Relaxed surfaces of Sr2InTaO6 (P21/c)

Miller indices refer to the conventional cell with roughly a = 5.7 Å, b = 5.8 Å, c = 9.9 Å, beta = 125.2°. A slab's termination, or an adsorbate's site, needn't be the most stable one. Unless it was free, the lattice is the bulk crystal's, which may come from another functional.

A (10-2) slab with In5Sr2TaO4 beyond the crystal's formula (In16O70Sr24Ta12), relaxed in r2SCAN:
122
Lattice="9.9459 0 0 0 11.5322 0 0 0 29.4432" pbc="T T F"
In 4.765 2.871 7.435
In 4.967 8.771 7.439
In 0.047 5.659 7.531
In 9.865 11.449 7.504
O 5.776 7.071 8.736
O 0.801 7.497 8.665
O 5.734 1.287 8.793
O 3.065 2.515 8.98
Sr 7.938 2.84 9.017
O 5.862 4.175 8.992
Sr 3.28 6.108 8.992
Sr 8.176 8.409 9.032
O 6.163 9.926 8.973
O 1.079 10.41 9.043
Sr 3.332 0.03 9.129
O 8.395 0.245 9.098
O 8.302 5.78 9.082
O 3.38 8.682 9.136
O 1.235 4.62 9.216
Ta 6.617 0.001 9.937
Ta 6.522 5.755 9.908
Ta 1.591 8.712 9.936
Ta 1.706 3.036 10.207
O 9.789 2.695 10.607
O 9.778 8.69 10.894
O 4.801 5.708 10.953
O 4.883 11.393 10.983
O 2.093 1.272 11.129
Sr 9.809 5.87 11.135
O 2.135 7.086 11.102
O 7.166 7.292 11.141
Sr 4.976 8.766 11.128
O 7.123 1.581 11.171
Sr 5.03 2.993 11.184
Sr 9.879 11.437 11.202
O 7.34 4.502 11.337
O 2.35 9.869 11.44
O 7.412 10.371 11.394
O 2.475 3.99 11.611
In 8.33 2.908 12.364
In 8.263 8.698 12.391
In 3.295 11.529 12.44
In 3.306 5.831 12.461
O 4.264 1.756 13.241
O 4.278 7.551 13.232
O 9.345 1.271 13.305
Sr 6.569 0.177 13.423
O 9.606 4.297 13.392
Sr 6.595 5.921 13.421
O 9.284 7.067 13.383
Sr 1.664 8.552 13.464
O 9.519 10.003 13.546
Sr 1.654 2.705 13.658
O 4.514 4.521 13.687
O 4.492 10.281 13.711
O 6.795 2.856 13.881
O 6.751 8.609 13.871
O 1.837 0.092 13.993
O 1.836 5.971 13.998
Ta 9.943 0 14.722
Ta 4.992 2.883 14.713
Ta 9.943 5.766 14.722
Ta 4.949 8.65 14.73
O 8.105 5.562 15.445
O 8.104 11.44 15.451
O 3.19 2.923 15.572
O 3.146 8.677 15.562
O 5.449 1.251 15.732
O 5.427 7.011 15.756
Sr 8.287 8.827 15.785
O 0.422 1.529 15.897
Sr 8.277 2.98 15.979
Sr 3.346 5.611 16.022
Sr 3.372 11.355 16.02
O 0.657 4.465 16.06
O 0.335 7.235 16.051
O 0.596 10.261 16.138
O 5.663 3.981 16.211
O 5.677 9.776 16.202
In 6.646 0.003 17.003
In 6.635 5.702 16.982
In 1.678 2.834 17.052
In 1.611 8.624 17.079
O 7.466 7.542 17.833
O 2.529 1.161 18.049
O 7.591 1.663 18.003
O 2.601 7.03 18.106
Sr 0.062 0.095 18.241
Sr 4.965 2.766 18.315
O 2.775 4.24 18.302
O 7.807 4.446 18.341
Sr 0.132 5.662 18.309
Sr 4.911 8.539 18.259
O 2.818 9.951 18.272
O 7.848 10.26 18.314
O 5.058 0.139 18.46
O 0.163 2.842 18.549
O 5.14 5.824 18.49
O 0.152 8.837 18.836
Ta 8.235 8.496 19.236
Ta 3.325 -0.001 19.506
Ta 8.35 2.82 19.508
Ta 3.419 5.777 19.535
O 8.706 6.912 20.227
O 6.561 2.85 20.307
O 1.547 11.287 20.345
Sr 6.609 11.502 20.314
O 8.862 1.122 20.4
Sr 1.765 3.123 20.411
O 1.639 5.752 20.361
Sr 2.003 8.692 20.426
O 3.778 1.606 20.47
Sr 6.662 5.424 20.451
O 4.079 7.357 20.451
O 6.876 9.017 20.463
O 4.207 10.245 20.65
O 4.165 4.461 20.707
O 9.14 4.035 20.778
In 0.076 0.083 21.939
In 9.894 5.873 21.912
In 4.974 2.761 22.004
In 5.176 8.661 22.008

A (011) slab with In4Sr2 beyond the crystal's formula (In16O72Sr26Ta12), relaxed in r2SCAN:
126
Lattice="9.9459 0 0 0 11.5322 0 0 0 31.7251" pbc="T T F"
Sr 3.262 11.521 8.038
In 6.579 5.769 8.585
In 1.621 2.919 8.68
In 1.609 8.599 8.676
In 6.607 11.529 8.678
O 4.747 0.578 9.86
O 2.062 1.007 9.899
O 7.706 1.406 9.939
O 3.031 9.964 9.903
O 7.689 7.209 9.955
O 9.937 3.267 10.11
O 2.797 4.114 10.14
O 4.891 6.119 10.079
O 2.074 6.965 10.076
O 9.94 9.051 10.138
O 7.238 4.284 10.217
O 7.198 10.07 10.248
Sr 5.034 3.007 10.32
Sr 9.81 5.753 10.272
Sr 5.067 8.578 10.328
Sr 9.791 11.513 10.299
Ta 8.262 2.883 11.077
Ta 3.276 5.765 11.067
Ta 8.268 8.643 11.089
Ta 3.311 0.008 11.172
O 9.284 1.524 12.18
O 3.749 1.592 12.247
Sr 1.557 2.935 12.234
O 9.282 7.297 12.174
Sr 1.572 8.577 12.215
O 4.46 10.367 12.238
O 6.65 2.528 12.265
O 4.385 4.587 12.329
O 1.707 5.437 12.332
O 3.78 7.363 12.279
O 6.674 8.297 12.304
O 1.73 11.132 12.251
O 8.874 4.284 12.441
Sr 6.655 5.756 12.365
Sr 6.732 11.526 12.429
O 8.874 10.072 12.46
In 0.005 0.03 13.56
In 4.964 2.908 13.568
In 9.925 5.794 13.571
In 4.969 8.654 13.57
O 1.138 1.601 14.441
Sr 3.242 5.808 14.508
O 1.104 7.391 14.456
Sr 3.251 0.057 14.622
O 8.199 0.421 14.73
O 5.489 1.178 14.725
Sr 8.351 2.934 14.672
O 6.195 4.215 14.71
O 8.162 6.193 14.682
Sr 8.364 8.681 14.653
O 6.208 9.989 14.694
O 3.298 3.3 14.846
O 5.46 6.952 14.772
O 3.304 9.109 14.83
O 0.653 4.345 14.981
O 0.687 10.141 14.971
Ta 6.63 0 15.863
Ta 1.65 2.884 15.865
Ta 6.63 5.766 15.863
Ta 1.663 8.648 15.86
O 2.66 7.187 16.744
O 2.627 1.391 16.754
O 0.01 2.424 16.895
O 0.015 8.232 16.879
O 7.051 1.543 17.032
O 7.8 4.58 16.953
O 5.098 5.34 17.043
O 7.064 7.318 17.015
O 7.77 10.354 17
O 5.06 11.111 16.995
Sr 4.896 2.852 17.072
Sr 4.909 8.599 17.053
Sr 0.063 11.475 17.103
Sr 0.071 5.725 17.217
O 2.209 4.142 17.269
O 2.176 9.932 17.284
In 8.291 2.878 18.155
In 3.334 5.738 18.154
In 8.296 8.624 18.158
In 3.308 11.502 18.165
Sr 6.528 0.007 19.296
O 4.386 1.46 19.265
O 4.386 7.248 19.284
O 6.585 3.235 19.421
O 9.48 4.169 19.446
Sr 6.605 5.776 19.36
O 1.607 6.096 19.393
O 8.875 6.946 19.396
O 1.583 0.4 19.474
O 8.8 1.165 19.487
Sr 1.741 2.955 19.51
Sr 1.756 8.598 19.492
O 6.61 9.004 19.46
O 9.511 9.94 19.478
O 3.976 10.008 19.545
O 3.978 4.235 19.551
Ta 4.992 2.889 20.636
Ta 4.998 8.649 20.648
Ta 0.003 11.525 20.553
Ta 0.038 5.767 20.659
Sr 3.469 0.019 21.426
Sr 8.193 2.954 21.397
Sr 8.225 8.525 21.406
O 6.062 1.462 21.477
Sr 3.45 5.78 21.453
O 6.021 7.248 21.508
O 3.319 2.481 21.588
O 1.24 4.567 21.649
O 8.368 5.413 21.646
O 0.516 7.419 21.585
O 3.323 8.266 21.615
O 0.282 1.568 21.822
O 5.57 4.323 21.77
O 5.553 10.126 21.786
O 1.252 10.525 21.826
O 8.513 10.954 21.865
In 6.653 0.004 23.047
In 1.705 2.933 23.049
In 1.692 8.613 23.045
In 6.681 5.764 23.14
Sr 0.052 0.012 23.687
